Relaxed structures: amorphous SiO2/HfO2 with an oxide layer of 75% Ba and 25% Pr

Each slab has the added oxide between SiO2 below and HfO2 above. Learned potentials melted, quenched and relaxed it. DFT then relaxed only its middle, for up to 12 steps.

A slab (Ba6Hf24O105Pr2Si24), relaxed in r2SCAN:
161
Lattice="10.5 0 0 0 10.5 0 0 0 30" pbc="T T F"
O 0.847 8.879 5.436
O 0.932 1.259 5.652
O 0.265 6.257 5.763
O 2.784 7.264 5.778
Si 1.23 7.497 6.206
Si 0.783 10.255 6.287
O 1.045 3.868 6.357
O 8.918 4.305 6.425
O 5.348 8.243 6.388
O 4.71 5.647 6.516
Si 4.135 7.156 6.635
Si 10.377 4.962 6.67
Si 1.398 2.364 6.781
O 9.794 10.191 6.884
O 8.168 1.87 7.007
O 2.973 2.084 7.082
O 4.761 0.127 7.173
O 6.418 3.913 7.203
O 2.071 10.156 7.306
Si 7.937 3.423 7.38
O 7.31 9.97 7.388
Si 5.804 9.42 7.457
Si 8.584 0.428 7.631
Si 3.33 0.616 7.712
Si 5.347 4.935 7.832
O 1.03 7.616 7.836
O 0.608 2.029 8.162
O 10.328 5.417 8.232
O 3.703 7.353 8.194
O 4.253 4.157 8.741
O 5.888 6.121 8.854
O 8.192 3.64 8.954
Si 0.256 6.779 9.001
O 5.713 8.797 8.96
O 9.165 0.664 9.152
O 3.46 0.611 9.319
Si 4.938 7.411 9.251
O 9.461 7.591 9.524
Si 0.022 1.517 9.569
O 1.339 6.445 10.122
Si 2.531 0 10.539
O 1.163 0.873 10.478
O 10.017 2.726 10.523
Si 8.426 3.069 10.461
Si 4.361 4.174 10.458
O 4.151 7.442 10.667
O 1.795 9.007 10.669
O 7.585 1.777 10.975
O 5.814 4.746 10.967
O 3.19 5.159 11.027
Si 2.709 6.691 10.963
Si 8.791 7.998 10.965
O 8.168 9.484 11.03
O 7.617 6.891 11.246
O 3.988 2.821 11.254
O 8.322 4.354 11.44
O 3.532 0.019 11.762
Si 7.099 5.408 11.779
Si 7.704 0.346 11.877
O 10.094 7.853 11.967
Si 1.098 8.551 12.149
O 6.155 0.064 12.279
O 2.129 7.224 12.403
Ba 0.344 4.857 12.782
Si 4.662 0.089 12.921
Si 3.528 2.848 12.895
O 8.656 0.576 13.12
O 1.949 2.638 13.133
O 1.08 9.678 13.218
O 6.879 5.463 13.332
O 4.417 1.587 13.551
O 4.098 4.164 13.601
Ba 4.729 6.787 14.01
O 4.503 9.418 13.98
Pr 0.28 1.158 14.232
O 9.617 3.282 14.263
Ba 6.684 3.011 14.405
O 0.052 5.805 15.24
Ba 7.753 9.022 15.891
O 9.2 0.743 16.02
Hf 9.858 4.195 16.014
O 3.048 7.218 15.964
O 1.416 0.042 16.097
Ba 3.15 4.465 16.075
Pr 3.522 9.373 16.192
O 6.05 7.148 16.259
O 5.485 3.561 16.526
O 0.864 3.114 16.588
O 8.131 3.167 16.658
O 5.702 10.246 16.678
Si 8.597 1.71 17.124
Ba 0.826 7.071 17.514
Hf 0.659 0.115 17.88
O 7.495 1.055 18.084
O 9.795 4.816 18.149
Hf 5.729 6.993 18.132
O 9.697 9.173 18.062
O 9.783 1.81 18.311
O 1.981 4.912 18.299
O 4.524 5.293 18.314
Hf 5.866 3.707 18.407
O 4.507 8.677 18.363
O 4.927 1.782 18.586
O 7.096 8.489 18.629
O 2.004 9.346 18.55
Hf 5.827 10.376 18.641
O 1.892 1.566 18.739
O 7.073 5.557 18.698
Hf 0.816 3.385 18.785
O 7.461 3.284 19.72
Hf 8.663 5.067 19.796
Hf 8.693 8.878 19.818
Hf 3.202 5.288 19.913
Hf 8.474 1.572 20.006
Hf 3.471 1.91 19.964
O 2.072 6.966 19.977
Hf 3.255 8.542 19.961
O 9.383 6.984 20.212
O 2.162 3.508 20.331
O 4.682 3.6 20.332
O 4.308 10.467 20.328
O 7.265 10.471 20.262
O 9.915 0.023 20.369
O 9.93 3.448 20.395
O 4.65 6.993 20.363
O 3.442 1.749 22.035
O 8.689 1.747 22.031
O 3.437 5.24 22.037
O 8.687 5.24 22.039
O 3.441 8.739 22.038
O 8.689 8.738 22.037
O 0.715 1.743 22.232
O 5.966 1.742 22.227
O 0.712 5.242 22.24
O 5.964 5.241 22.234
O 0.715 8.74 22.235
O 5.965 8.741 22.232
Hf 4.849 3.491 22.52
Hf 10.1 3.491 22.524
Hf 4.85 6.989 22.521
Hf 10.1 6.991 22.527
Hf 4.853 10.492 22.521
Hf 10.103 10.492 22.518
Hf 2.187 1.742 23.619
Hf 7.437 1.742 23.616
Hf 2.186 5.24 23.624
Hf 7.435 5.24 23.622
Hf 2.186 8.74 23.622
Hf 7.435 8.74 23.62
O 3.478 3.491 23.993
O 6.287 3.49 24.045
O 8.729 3.49 23.995
O 3.477 6.99 23.992
O 6.287 6.992 24.047
O 8.727 6.991 23.997
O 1.04 10.492 24.045
O 3.48 10.494 23.99
O 6.29 10.493 24.045
O 8.729 10.494 23.985
O 1.037 3.49 24.051
O 1.037 6.993 24.055
